Relaxed structures from a DFT study of an O vacancy in a stack of amorphous HfO2 between TaN(001) electrodes with 4.8 more O per nm²

They can include metastable forms and reference structures, such as a clean host or a free molecule. Learned potentials proposed many of the starting structures, and made any amorphous part.

A periodic cell (Hf57N65O125Ta65), relaxed in r2SCAN:
312
Lattice="11.2093 0 0 0 11.2093 0 -0.2153 0.2225 28.7962" pbc="T T T"
Ta 10.806 0.141 0.035
Ta 3.666 1.163 0.02
Ta 5.533 3.706 0.04
N 5.858 1.395 0.059
Ta 7.907 1.928 0.055
Ta 1.106 2.77 0.093
N 3.319 3.274 0.148
Ta 9.778 4.305 0.118
N 5.124 5.791 0.106
Ta 7.301 6.169 0.095
Ta 2.014 9.785 0.068
N 4.168 10.205 0.1
N 8.391 10.827 0.093
N 0.655 4.913 0.205
N 2.367 7.657 0.248
N 6.929 8.327 0.211
N 11.067 9.224 0.182
N 9.372 6.636 0.251
N 2.908 5.448 1.527
Ta 1.65 0.581 2.042
Ta 7.676 4.021 2.027
N 6.236 10.433 1.989
N 3.747 1.302 2.124
Ta 10.275 2.418 2.07
N 0.265 7.071 2.057
N 4.619 8.011 2.094
N 9.026 8.789 2.136
N 8.123 1.815 2.238
N 10.606 0.162 2.318
Ta 5.936 1.369 2.309
Ta 3.248 3.49 2.292
N 5.49 3.604 2.265
Ta 0.915 5.026 2.343
N 7.083 6.163 2.288
Ta 6.872 8.387 2.325
N 2.074 9.556 2.254
Ta 4.096 10.282 2.26
Ta 8.359 10.807 2.273
N 1.204 2.796 2.361
N 9.869 4.541 2.426
Ta 4.89 5.777 2.364
Ta 9.265 6.657 2.377
Ta 2.467 7.357 2.356
Ta 11.16 9.211 2.381
N 1.665 0.678 4.249
Ta 3.793 0.938 4.253
N 10.129 2.236 4.288
N 7.566 4.028 4.296
Ta 0.357 7.157 4.317
Ta 4.552 7.808 4.316
Ta 6.368 10.638 4.329
Ta 7.939 1.819 4.43
Ta 5.312 3.744 4.445
Ta 7.331 6.29 4.449
Ta 8.802 8.67 4.409
Ta 1.872 9.74 4.439
N 8.608 10.897 4.413
N 3.219 3.121 4.523
Ta 2.895 5.369 4.507
N 4.159 10.021 4.518
Ta 10.767 0.161 4.569
N 5.79 1.593 4.577
Ta 1.065 2.734 4.59
N 0.691 4.962 4.559
N 9.52 6.574 4.587
N 2.443 7.609 4.595
N 6.614 8.429 4.596
N 10.925 9.197 4.65
Ta 9.762 4.417 4.671
N 5.129 5.827 4.664
N 3.584 0.986 6.483
N 6.287 10.634 6.516
Ta 1.455 0.712 6.559
N 7.955 1.819 6.605
Ta 10.152 2.456 6.597
N 5.621 3.723 6.632
Ta 7.791 4.027 6.568
N 4.505 7.957 6.596
N 2.047 9.788 6.597
Ta 8.413 10.817 6.585
Ta 3.435 3.153 6.735
Ta 0.661 4.786 6.713
N 2.82 5.376 6.725
N 7.195 6.223 6.657
N 0.324 7.043 6.668
N 8.861 8.799 6.66
Ta 5.675 1.545 6.797
Ta 9.351 6.806 6.763
Ta 2.404 7.649 6.818
Ta 6.609 8.413 6.84
Ta 4.212 10.135 6.845
N 10.504 0.229 6.853
N 1.171 2.784 6.878
Ta 11.113 9.249 6.878
N 9.806 4.643 7.02
Ta 5.004 5.791 6.967
N 1.601 0.575 8.714
N 10.174 2.364 8.712
N 8.406 10.868 8.711
Ta 3.801 0.981 8.818
Ta 8.089 2.135 8.754
N 7.653 4.137 8.766
N 0.696 5.033 8.844
Ta 6.33 10.381 8.786
N 3.104 3.072 8.858
Ta 5.282 3.673 8.892
Ta 7.218 6.199 8.894
N 9.32 6.795 8.901
Ta 4.609 7.857 8.921
Ta 1.937 9.602 8.879
N 5.988 1.485 8.967
Ta 2.871 5.223 8.995
Ta 0.332 7.265 8.975
N 2.489 7.392 8.953
N 6.894 8.331 9.049
N 4.103 9.986 9.05
Ta 10.412 11.197 9.038
N 10.867 9.227 9.1
Ta 9.898 4.492 9.342
N 5.014 5.762 9.26
Ta 0.95 2.456 9.46
Ta 8.805 8.773 9.756
O -0.076 0.925 10.609
O 7.987 2.223 10.756
O 11.007 3.522 10.829
O 6.201 10.552 10.781
O 4.05 0.826 10.908
O 5.158 3.5 10.88
O 2.704 4.994 10.935
O 7.161 5.878 10.877
O 0.662 7.138 11.007
O 4.665 7.873 11.049
O 2.181 9.64 10.952
O 9.318 10.295 10.973
O 1.9 2.234 11.149
O 9.729 5.413 11.077
Hf 6.055 1.351 11.274
Hf 5.256 5.915 11.549
O 8.474 8.058 11.489
Hf 4.221 9.918 11.558
Hf 0.665 5.228 11.947
Hf 3.435 3.083 12.256
Hf 0.805 0.898 12.428
Hf 8.59 6.228 12.537
Hf 1.311 8.505 12.508
Hf 8.805 2.572 12.592
O 0.184 10.206 12.701
O 7.489 1.085 12.848
Hf 9.322 9.574 12.846
O 5.179 2.268 13.01
O 7.841 4.29 12.998
O 4.334 4.871 13.054
O 6.467 6.626 13.076
O 5.232 10.789 13.066
O 1.842 4.048 13.216
O 10.346 7.875 13.196
O 10.547 1.865 13.34
O 3.153 9.123 13.258
O 2.542 1.313 13.377
O 1.604 6.568 13.356
O 10.49 5.329 13.492
O 7.688 8.942 14.139
Hf 5.937 0.91 14.249
O 9.383 10.82 14.449
Hf 2.975 5.213 14.564
O 8.512 2.599 14.717
O 4.237 6.957 14.669
O 8.418 6.242 14.803
Hf 6.278 7.55 14.823
O 1.167 8.591 14.834
Hf 11.068 6.749 14.865
Hf 7.407 4.304 15.034
O 0.637 0.417 15.207
O 3.31 3.192 15.151
Hf 3.252 8.55 15.347
Hf 2.506 1.193 15.39
Hf 9.956 1.386 15.468
O 4.427 0.673 15.612
O 5.158 9.218 15.694
O 7.032 0.153 15.785
O 6.107 3.046 15.943
O 1.613 6.188 15.857
O 10.009 8.339 15.886
Hf 8.312 9.771 15.942
O 6.28 5.879 16.088
Hf 0.363 9.801 16.218
O 11.079 2.848 16.274
O 2.51 10.283 16.513
O 10.504 5.739 16.741
O 7.348 8.08 16.659
O 3.719 5.13 16.773
O 8.376 4.334 16.862
Hf 8.587 6.479 16.915
O 9.864 10.827 16.855
Hf 4.289 3.213 16.974
Hf 5.461 10.752 17.088
O 2.621 1.988 17.253
O 3.486 7.652 17.255
O 8.933 1.802 17.485
Hf 10.357 3.9 17.704
O 5.384 1.567 17.869
Hf 2.079 6.207 17.867
Hf 5.225 6.392 17.867
O 0.829 8.829 17.931
O 7.201 10.182 17.945
Hf 7.2 2.753 18.078
O 0.756 0.429 18.198
O 1.218 4.319 18.401
O 5.694 4.263 18.413
O 9.408 7.586 18.41
O 7.313 6.295 18.659
Hf 10.002 0.442 18.767
Hf 2.274 10.246 18.766
O 4.432 10.587 18.845
Hf 1.659 2.273 18.989
O 5.595 8.072 19.126
Hf 7.632 8.518 19.119
O 10.837 2.425 19.179
O 3.612 3.064 19.246
O 3.71 5.915 19.176
O 8.499 3.714 19.332
O 0.96 6.76 19.544
O 9.338 9.85 19.485
Hf 10.833 8.363 19.643
O 6.775 1.618 19.814
Hf 4.686 1.309 19.852
O 2.647 0.783 19.991
O 2.912 8.952 20.185
O 0.711 10.018 20.174
Hf 4.49 4.495 20.39
O 10.287 5.003 20.37
Hf 8.194 5.419 20.421
O 9.148 1.159 20.466
O 8.453 7.387 20.794
Hf 4.822 9.067 20.803
Hf 9.994 2.931 21.038
O 7.017 9.455 20.99
Hf 1.054 5.406 21.111
O 6.307 4.934 21.217
Hf 7.481 0.342 21.322
O 0.964 3.209 21.31
O 5.297 11.273 21.381
O 4.866 2.73 21.51
O 3.057 5.025 21.669
O 4.784 7.407 21.843
O 10.791 8.333 21.779
Hf 1.679 9.459 21.921
O 8.509 4.122 22.112
O 1.862 7.247 22.17
O 3.573 9.909 22.434
Hf 8.554 8.537 22.49
O 8.895 10.562 22.477
O 0.814 11.182 22.643
O 7.22 1.684 22.74
O 10.364 1.892 22.692
Hf 6.322 3.51 22.804
O 0.087 5.392 22.819
Hf 3.699 6.427 23.153
Hf 4.441 0.278 23.328
Hf 1.037 2.313 23.314
O 9.136 6.74 23.294
Hf 0.202 7.362 23.583
Hf 10.372 11 23.783
O 2.811 1.322 23.901
O 4.837 4.747 23.852
Hf 9.385 4.798 23.916
O 6.257 10.825 23.995
O 7.303 8.264 24.114
O 1.4 9.018 24.084
O 9.951 8.944 24.218
O 2.144 3.769 24.33
O 5.311 2.156 24.351
O 7.625 3.587 24.518
O 4.491 7.926 24.54
O 10.817 3.492 24.631
O 2.096 6.585 24.618
O 9.062 0.977 24.812
O 0.499 1.072 25.015
Hf 7.12 1.309 25.046
O 3.811 10.408 25.047
O 10.612 6.198 25.134
Hf 6.014 9.3 25.317
Hf 3.958 3.464 25.372
Hf 8.772 7.408 25.447
Hf 2.794 8.383 25.518
Hf 0.983 4.876 25.661
Hf 2.295 0.393 25.781
Hf 10.118 2.199 26.292
Hf 7.5 4.521 26.37
O 7.867 9.08 26.501
O 6.308 11.214 26.515
O 2.872 4.75 26.563
O 3.438 1.746 26.653
O 5.444 3.918 26.738
O 7.872 2.249 26.751
O 9.501 4.326 26.77
O 7.356 6.508 26.835
O 1.935 9.85 26.799
O 0.702 3.182 26.882
O 10.319 0.294 26.968
O 10.025 8.02 27.03
O 1.05 6.575 27.053
O 3.543 7.25 27.065
O 5.156 9.085 27.129
Ta 2.629 5.866 28.25
Ta 8.679 9.023 28.287
Ta 6.042 10.592 28.375
N 1.41 0.928 28.502
N 7.433 4.275 28.548
Ta -0.015 7.343 28.55
N 9.885 2.402 28.624
Ta 4.399 8.11 28.706

A periodic cell (Hf57N65O125Ta65), relaxed in r2SCAN:
312
Lattice="11.2093 0 0 0 11.2093 0 -0.2153 0.2225 28.7962" pbc="T T T"
Ta 10.78 0.153 0.034
Ta 3.715 1.169 0.032
N 5.846 1.368 0.054
Ta 7.873 1.927 0.064
Ta 1.111 2.749 0.077
N 3.28 3.283 0.144
Ta 5.452 3.649 0.058
Ta 9.771 4.284 0.093
N 5.131 5.779 0.111
Ta 7.378 6.317 0.131
N 9.446 6.59 0.142
Ta 2.01 9.794 0.091
N 4.163 10.2 0.1
N 8.389 10.854 0.111
N 0.655 4.892 0.193
N 6.882 8.346 0.2
N 11.101 9.245 0.213
N 2.377 7.667 0.254
N 2.899 5.449 1.527
Ta 1.625 0.597 2
Ta 10.294 2.381 2.047
Ta 7.718 3.969 1.996
N 9.015 8.795 2.042
N 6.273 10.382 1.972
N 3.707 1.292 2.135
N 0.264 7.071 2.071
N 4.612 7.999 2.103
N 5.5 3.59 2.248
N 7.056 6.056 2.243
N 10.595 0.16 2.311
Ta 5.905 1.352 2.302
N 8.123 1.804 2.26
N 1.204 2.8 2.338
Ta 3.245 3.485 2.305
Ta 0.918 5.014 2.326
Ta 4.885 5.76 2.341
Ta 9.235 6.644 2.264
Ta 6.862 8.284 2.332
N 2.103 9.593 2.272
Ta 4.153 10.286 2.269
Ta 8.348 10.827 2.288
N 9.884 4.518 2.4
Ta 2.472 7.357 2.366
Ta 11.175 9.234 2.405
N 1.691 0.698 4.202
Ta 3.818 0.951 4.254
N 10.152 2.241 4.273
N 7.58 4.05 4.281
Ta 0.347 7.173 4.32
Ta 4.607 7.828 4.317
Ta 6.383 10.636 4.324
Ta 5.353 3.728 4.423
Ta 7.263 6.31 4.381
Ta 8.814 8.734 4.375
N 8.613 10.947 4.442
Ta 10.806 0.157 4.529
Ta 7.989 1.871 4.473
N 3.238 3.129 4.523
N 0.686 4.985 4.53
Ta 2.89 5.377 4.486
N 9.453 6.594 4.505
Ta 1.878 9.75 4.462
N 4.164 10.027 4.52
N 5.838 1.59 4.579
Ta 1.067 2.762 4.554
Ta 9.767 4.433 4.639
N 2.463 7.614 4.57
N 6.655 8.46 4.635
N 5.109 5.814 4.675
N 10.933 9.201 4.682
Ta 1.491 0.676 6.526
N 3.607 0.997 6.478
N 6.317 10.645 6.514
N 7.979 1.83 6.625
Ta 10.153 2.484 6.566
N 5.628 3.744 6.635
Ta 7.792 4.047 6.562
N 7.186 6.238 6.636
N 4.52 7.982 6.594
N 8.872 8.789 6.636
N 2.08 9.753 6.645
Ta 8.433 10.791 6.6
N 10.517 0.231 6.745
Ta 3.454 3.156 6.731
Ta 0.669 4.791 6.688
N 2.822 5.375 6.691
N 0.33 7.037 6.66
Ta 5.695 1.561 6.793
N 1.189 2.768 6.813
Ta 9.342 6.792 6.755
Ta 2.423 7.62 6.762
Ta 6.627 8.411 6.865
Ta 11.114 9.222 6.918
Ta 4.254 10.154 6.858
N 9.819 4.65 6.983
Ta 4.991 5.814 6.966
N 1.605 0.619 8.703
N 10.21 2.384 8.677
N 8.464 10.927 8.736
Ta 3.815 0.975 8.806
Ta 8.133 2.154 8.751
N 3.112 3.097 8.84
N 7.684 4.161 8.76
N 0.723 4.979 8.824
Ta 6.36 10.42 8.792
Ta 10.571 0.069 8.875
Ta 5.273 3.712 8.879
Ta 7.308 6.236 8.889
N 9.356 6.757 8.926
Ta 0.264 7.254 8.946
N 2.459 7.461 8.887
Ta 4.607 7.86 8.914
Ta 1.852 9.671 8.912
N 6.002 1.52 8.956
Ta 2.898 5.263 8.974
N 4.077 9.983 9.038
N 6.961 8.38 9.062
N 10.818 9.247 9.182
Ta 9.894 4.514 9.344
N 5.065 5.787 9.257
Ta 0.967 2.547 9.441
Ta 8.825 8.941 9.863
O 11.078 0.913 10.588
O 8.015 2.244 10.758
O 11.028 3.533 10.826
O 6.169 10.6 10.778
O 4.049 0.851 10.908
O 5.174 3.501 10.882
O 2.746 5.032 10.923
O 7.173 5.888 10.881
O 0.66 7.127 10.997
O 4.655 7.882 11.047
O 2.133 9.681 10.959
O 1.892 2.232 11.118
O 9.728 5.385 11.099
Hf 6.07 1.407 11.235
O 9.068 10.338 11.17
Hf 5.261 5.915 11.541
O 8.54 8.014 11.527
Hf 4.205 9.916 11.532
Hf 0.673 5.228 11.948
Hf 3.441 3.057 12.224
Hf 0.773 0.872 12.37
Hf 8.588 6.206 12.539
Hf 1.274 8.485 12.508
Hf 8.815 2.556 12.611
O 0.147 10.188 12.718
O 7.46 1.112 12.857
O 5.136 2.18 13.008
O 7.827 4.265 13.018
Hf 9.302 9.534 12.951
O 4.361 4.843 13.052
O 6.471 6.628 13.089
O 5.227 10.62 13.103
O 1.865 4.034 13.191
O 10.381 7.84 13.231
O 3.106 9.108 13.252
O 2.508 1.289 13.35
O 10.56 1.841 13.354
O 1.614 6.555 13.36
O 10.511 5.294 13.506
Hf 5.916 0.789 14.205
O 7.676 8.939 14.196
Hf 2.984 5.197 14.538
O 9.368 10.829 14.519
O 8.553 2.608 14.748
O 4.231 6.952 14.67
O 8.451 6.22 14.823
Hf 6.264 7.542 14.836
Hf 11.066 6.717 14.883
O 1.157 8.561 14.872
Hf 7.43 4.29 15.057
O 3.31 3.184 15.153
O 0.638 0.419 15.264
Hf 3.244 8.556 15.325
Hf 2.509 1.2 15.356
Hf 9.98 1.4 15.518
O 4.42 0.673 15.607
O 5.146 9.209 15.712
O 6.994 0.137 15.803
O 1.61 6.124 15.857
O 9.987 8.319 15.912
O 6.135 3.06 16.011
Hf 8.292 9.779 16.003
O 6.289 5.874 16.095
Hf 0.358 9.794 16.237
O 11.061 2.848 16.405
O 2.519 10.26 16.534
O 7.328 8.075 16.699
O 3.731 5.119 16.784
O 10.521 5.753 16.811
O 8.391 4.338 16.899
Hf 8.592 6.488 16.918
O 9.863 10.795 16.905
Hf 4.295 3.204 16.977
Hf 5.428 10.748 17.099
O 2.627 1.973 17.24
O 3.474 7.639 17.255
O 8.887 1.738 17.52
Hf 10.337 3.953 17.821
O 5.366 1.551 17.889
Hf 2.088 6.197 17.853
Hf 5.222 6.385 17.872
O 0.812 8.835 17.958
O 7.172 10.178 17.973
Hf 7.188 2.725 18.072
O 0.752 0.406 18.201
O 5.686 4.263 18.45
O 9.389 7.583 18.446
O 1.246 4.323 18.497
O 7.305 6.287 18.668
Hf 9.992 0.418 18.796
Hf 2.262 10.243 18.778
Hf 1.659 2.256 18.947
O 4.421 10.579 18.879
Hf 7.615 8.516 19.142
O 10.841 2.383 19.204
O 3.714 5.915 19.183
O 5.583 8.062 19.162
O 3.607 3.054 19.255
O 8.487 3.666 19.34
O 0.967 6.78 19.535
O 9.318 9.83 19.519
Hf 10.822 8.362 19.65
Hf 4.665 1.306 19.875
O 6.74 1.628 19.852
O 2.623 0.786 20
O 10.3 4.968 20.199
O 2.895 8.963 20.218
O 0.681 10.025 20.203
Hf 4.495 4.486 20.39
Hf 8.18 5.4 20.387
O 9.112 1.138 20.489
O 8.413 7.354 20.839
Hf 4.812 9.064 20.823
Hf 9.995 2.891 21.028
Hf 1.035 5.403 21.044
O 7.002 9.47 21.023
O 6.329 4.909 21.246
Hf 7.427 0.39 21.383
O 0.914 3.231 21.371
O 5.266 11.299 21.427
O 4.826 2.745 21.555
O 3.021 5.041 21.635
O 10.716 8.33 21.811
O 4.749 7.405 21.867
Hf 1.667 9.476 21.934
O 8.642 4.136 22.071
O 1.816 7.251 22.161
Hf 8.522 8.564 22.485
O 3.552 9.92 22.461
O 8.854 10.589 22.501
O 10.365 1.833 22.695
O -0.057 5.471 22.703
O 0.894 11.229 22.682
O 7.245 1.762 22.813
Hf 6.268 3.556 22.876
Hf 3.632 6.419 23.15
Hf 1.039 2.348 23.331
Hf 4.342 0.291 23.367
O 8.903 6.742 23.458
Hf 0.2 7.385 23.59
Hf 10.366 11.086 23.747
O 4.733 4.739 23.839
Hf 9.437 4.839 23.829
O 2.861 1.507 24.046
O 6.148 10.833 23.987
O 7.298 8.434 24.139
O 1.38 9.015 24.069
O 9.954 8.988 24.214
O 2.062 3.875 24.292
O 5.384 2.221 24.424
O 7.581 4.12 24.476
O 4.435 7.95 24.541
O 10.791 3.518 24.581
O 2.021 6.596 24.614
O 9.03 1.009 24.814
O 0.48 1.099 25.019
Hf 7.059 1.188 25.084
O 10.534 6.214 25.13
O 3.701 10.446 25.077
Hf 3.847 3.411 25.341
Hf 5.932 9.297 25.333
Hf 8.811 7.669 25.515
Hf 2.742 8.384 25.545
Hf 0.937 4.893 25.717
Hf 2.212 0.42 25.921
Hf 10.082 2.205 26.291
Hf 7.343 4.412 26.529
O 2.827 4.726 26.543
O 6.261 11.164 26.518
O 7.487 6.423 26.579
O 7.838 9.126 26.565
O 3.452 1.752 26.688
O 7.776 2.256 26.703
O 5.341 3.878 26.749
O 9.426 4.292 26.707
O 0.676 3.161 26.849
O 1.886 9.822 26.823
O 10.3 0.3 26.955
O 1.022 6.599 27.048
O 3.509 7.212 27.039
O 10.081 8.183 27.027
O 5.104 9.048 27.141
Ta 2.619 5.85 28.255
N 1.43 0.91 28.422
Ta 8.748 9.033 28.397
Ta 6.014 10.522 28.421
N 9.853 2.403 28.594
N 7.348 4.371 28.628
Ta -0.008 7.356 28.576
Ta 4.336 8.059 28.714

A periodic cell (Hf57N65O125Ta65, net moment 1 μB), relaxed in r2SCAN:
312
Lattice="11.2093 0 0 0 11.2093 0 -0.2153 0.2225 28.7962" pbc="T T T"
Ta 10.793 0.147 0.026
Ta 3.691 1.166 0.018
Ta 5.503 3.653 0.041
N 5.852 1.368 0.05
Ta 7.89 1.929 0.056
Ta 1.121 2.765 0.075
N 3.304 3.281 0.139
Ta 9.77 4.294 0.105
N 5.139 5.781 0.105
Ta 7.339 6.309 0.109
Ta 2.017 9.791 0.072
N 4.173 10.203 0.1
N 8.388 10.846 0.101
N 0.656 4.907 0.194
N 9.415 6.616 0.192
N 2.38 7.667 0.245
N 6.894 8.363 0.195
N 11.092 9.236 0.187
N 2.912 5.453 1.521
Ta 1.642 0.598 2.001
Ta 7.706 3.959 1.998
N 6.272 10.393 1.992
N 3.726 1.296 2.125
Ta 10.301 2.395 2.054
N 0.271 7.074 2.058
N 4.619 8.005 2.091
N 9.017 8.807 2.071
N 5.499 3.598 2.246
N 7.081 6.065 2.243
N 10.608 0.163 2.3
Ta 5.919 1.365 2.3
N 8.139 1.799 2.253
N 1.213 2.804 2.337
Ta 3.252 3.49 2.293
Ta 0.922 5.022 2.322
Ta 4.897 5.769 2.341
Ta 9.246 6.67 2.315
Ta 6.868 8.299 2.324
N 2.101 9.589 2.259
Ta 4.151 10.287 2.264
Ta 8.353 10.827 2.276
N 9.877 4.531 2.401
Ta 2.479 7.361 2.355
Ta 11.173 9.227 2.391
N 1.693 0.702 4.205
Ta 3.817 0.945 4.248
N 10.148 2.239 4.277
N 7.579 4.037 4.283
Ta 0.34 7.169 4.31
Ta 4.608 7.829 4.311
Ta 6.386 10.642 4.329
Ta 7.969 1.847 4.446
Ta 5.35 3.743 4.425
Ta 7.276 6.297 4.378
Ta 8.819 8.734 4.382
N 8.622 10.94 4.427
Ta 10.809 0.16 4.528
N 3.244 3.131 4.517
N 0.687 4.984 4.526
Ta 2.894 5.379 4.485
Ta 1.88 9.752 4.451
N 4.168 10.027 4.519
N 5.821 1.599 4.577
Ta 1.073 2.763 4.55
Ta 9.767 4.434 4.642
N 9.458 6.599 4.552
N 2.459 7.617 4.561
N 6.66 8.454 4.628
N 5.112 5.822 4.677
N 10.938 9.203 4.673
Ta 1.492 0.683 6.523
N 3.608 0.998 6.476
N 6.316 10.646 6.516
N 7.979 1.832 6.612
Ta 10.155 2.486 6.565
N 5.63 3.745 6.633
Ta 7.797 4.046 6.564
N 7.196 6.24 6.639
N 4.52 7.98 6.59
N 8.871 8.796 6.645
N 2.079 9.753 6.638
Ta 8.431 10.802 6.592
N 10.52 0.231 6.748
Ta 3.453 3.161 6.73
Ta 0.669 4.793 6.688
N 2.825 5.377 6.69
N 0.333 7.039 6.655
Ta 5.695 1.563 6.789
N 1.19 2.772 6.811
Ta 9.351 6.806 6.781
Ta 2.426 7.617 6.756
Ta 6.624 8.412 6.863
Ta 11.116 9.222 6.915
Ta 4.251 10.15 6.851
N 9.818 4.655 6.984
Ta 4.999 5.814 6.963
N 1.605 0.616 8.7
N 10.208 2.387 8.677
N 8.46 10.928 8.727
Ta 3.815 0.97 8.805
Ta 8.129 2.149 8.751
N 3.108 3.096 8.839
N 7.681 4.159 8.761
N 0.721 4.984 8.82
Ta 6.358 10.423 8.792
Ta 10.562 0.068 8.881
Ta 5.27 3.71 8.881
Ta 7.295 6.231 8.894
N 9.349 6.758 8.942
Ta 0.265 7.253 8.947
N 2.46 7.459 8.878
Ta 4.609 7.865 8.912
Ta 1.854 9.671 8.91
N 5.998 1.52 8.955
Ta 2.891 5.26 8.981
N 4.075 9.982 9.032
N 6.957 8.381 9.059
N 10.819 9.249 9.174
Ta 9.892 4.514 9.349
N 5.055 5.788 9.25
Ta 0.972 2.542 9.444
Ta 8.825 8.917 9.858
O 11.085 0.918 10.585
O 8.005 2.24 10.755
O 11.038 3.542 10.82
O 6.169 10.596 10.775
O 4.043 0.838 10.902
O 5.161 3.5 10.882
O 2.752 5.045 10.923
O 7.154 5.884 10.882
O 2.129 9.674 10.95
O 0.651 7.126 10.996
O 4.649 7.883 11.039
O 1.896 2.236 11.12
O 9.708 5.369 11.107
Hf 6.057 1.402 11.239
O 9.082 10.327 11.151
Hf 5.242 5.913 11.543
O 8.527 8.009 11.525
Hf 4.197 9.914 11.536
Hf 0.654 5.235 11.961
Hf 3.431 3.063 12.245
Hf 0.765 0.883 12.379
Hf 8.565 6.204 12.544
Hf 1.268 8.491 12.509
Hf 8.792 2.56 12.613
O 0.145 10.198 12.713
O 7.448 1.106 12.851
Hf 9.295 9.537 12.945
O 5.133 2.19 13.008
O 7.805 4.268 13.017
O 4.349 4.846 13.061
O 6.45 6.634 13.083
O 5.217 10.638 13.097
O 1.85 4.043 13.193
O 10.377 7.852 13.224
O 3.101 9.11 13.246
O 10.541 1.852 13.346
O 2.498 1.298 13.359
O 1.602 6.561 13.362
O 10.492 5.306 13.51
Hf 5.904 0.8 14.211
O 7.665 8.946 14.186
O 9.359 10.832 14.509
Hf 2.972 5.207 14.552
O 8.525 2.606 14.742
O 4.218 6.959 14.668
O 8.419 6.23 14.816
Hf 6.253 7.548 14.833
Hf 11.056 6.732 14.886
O 1.15 8.573 14.865
Hf 7.404 4.294 15.056
O 3.298 3.19 15.15
O 0.62 0.426 15.255
Hf 3.233 8.561 15.335
Hf 2.491 1.204 15.37
Hf 9.954 1.398 15.512
O 4.407 0.678 15.607
O 5.136 9.219 15.707
O 6.992 0.147 15.799
O 1.595 6.142 15.86
O 9.98 8.335 15.896
O 6.113 3.063 16.004
Hf 8.283 9.781 15.999
O 6.268 5.88 16.094
Hf 0.344 9.801 16.231
O 11.052 2.861 16.353
O 2.502 10.276 16.527
O 7.316 8.078 16.685
O 3.713 5.127 16.779
O 10.499 5.757 16.796
O 8.372 4.34 16.888
Hf 8.573 6.488 16.921
O 9.849 10.809 16.902
Hf 4.276 3.212 16.981
Hf 5.423 10.757 17.099
O 2.605 1.987 17.246
O 3.461 7.647 17.251
O 8.898 1.772 17.513
Hf 10.331 3.934 17.78
O 5.355 1.561 17.883
Hf 2.065 6.205 17.864
Hf 5.208 6.392 17.871
O 0.803 8.839 17.948
O 7.168 10.183 17.962
Hf 7.179 2.742 18.076
O 0.743 0.428 18.205
O 5.673 4.27 18.441
O 9.38 7.613 18.417
O 1.219 4.327 18.46
O 7.3 6.296 18.67
Hf 9.989 0.434 18.799
Hf 2.252 10.251 18.774
O 4.412 10.582 18.869
Hf 1.646 2.269 18.972
O 5.572 8.069 19.144
Hf 7.605 8.52 19.137
O 10.825 2.411 19.205
O 3.693 5.92 19.18
O 3.595 3.063 19.25
O 8.477 3.696 19.341
O 0.942 6.777 19.543
O 9.304 9.851 19.524
Hf 10.809 8.369 19.648
O 6.747 1.617 19.829
Hf 4.662 1.311 19.87
O 2.623 0.788 20
O 2.883 8.96 20.202
O 0.676 10.032 20.187
O 10.282 4.987 20.288
Hf 4.482 4.496 20.387
Hf 8.181 5.412 20.413
O 9.12 1.16 20.489
O 8.438 7.378 20.81
Hf 4.798 9.072 20.812
O 6.993 9.456 21.015
Hf 9.981 2.919 21.051
Hf 1.034 5.407 21.083
O 6.307 4.928 21.231
Hf 7.446 0.359 21.347
O 0.931 3.219 21.347
O 5.271 11.286 21.407
O 4.84 2.74 21.523
O 3.03 5.033 21.654
O 4.754 7.407 21.848
O 10.748 8.347 21.798
Hf 1.656 9.469 21.927
O 8.557 4.137 22.108
O 1.826 7.246 22.161
O 3.548 9.916 22.447
Hf 8.536 8.556 22.484
O 8.867 10.578 22.494
O 10.358 1.86 22.703
O 0.839 11.204 22.669
O 7.226 1.714 22.769
Hf 6.297 3.527 22.823
O 0.011 5.419 22.771
Hf 3.664 6.42 23.149
Hf 1.032 2.329 23.321
O 9.064 6.754 23.349
Hf 4.391 0.279 23.355
Hf 0.19 7.37 23.578
O 4.794 4.746 23.843
Hf 10.358 11.047 23.774
Hf 9.398 4.822 23.914
O 2.825 1.403 23.974
O 6.21 10.827 23.998
O 7.298 8.309 24.125
O 1.383 9.011 24.076
O 9.939 8.969 24.229
O 2.112 3.82 24.305
O 5.329 2.175 24.366
O 7.59 3.787 24.505
O 4.468 7.941 24.535
O 10.809 3.508 24.606
O 2.067 6.588 24.609
O 9.038 1.013 24.813
O 0.482 1.088 25.025
Hf 7.084 1.273 25.064
O 10.591 6.211 25.139
O 3.752 10.424 25.063
Hf 3.906 3.435 25.347
Hf 5.993 9.294 25.325
Hf 8.799 7.516 25.472
Hf 2.771 8.387 25.52
Hf 0.976 4.891 25.677
Hf 2.251 0.408 25.849
Hf 10.098 2.208 26.292
Hf 7.415 4.49 26.452
O 2.863 4.74 26.548
O 7.865 9.093 26.524
O 6.305 11.193 26.512
O 3.449 1.751 26.664
O 7.816 2.269 26.734
O 5.402 3.887 26.734
O 9.452 4.32 26.727
O 7.359 6.494 26.762
O 1.913 9.833 26.808
O 0.688 3.185 26.861
O 10.293 0.298 26.956
O 1.052 6.591 27.046
O 3.539 7.236 27.044
O 10.06 8.094 27.015
O 5.13 9.082 27.126
Ta 2.639 5.864 28.246
Ta 8.731 9.025 28.333
N 1.418 0.92 28.443
Ta 6.038 10.568 28.387
N 9.872 2.407 28.605
N 7.385 4.359 28.593
Ta -0.004 7.348 28.555
Ta 4.371 8.091 28.699
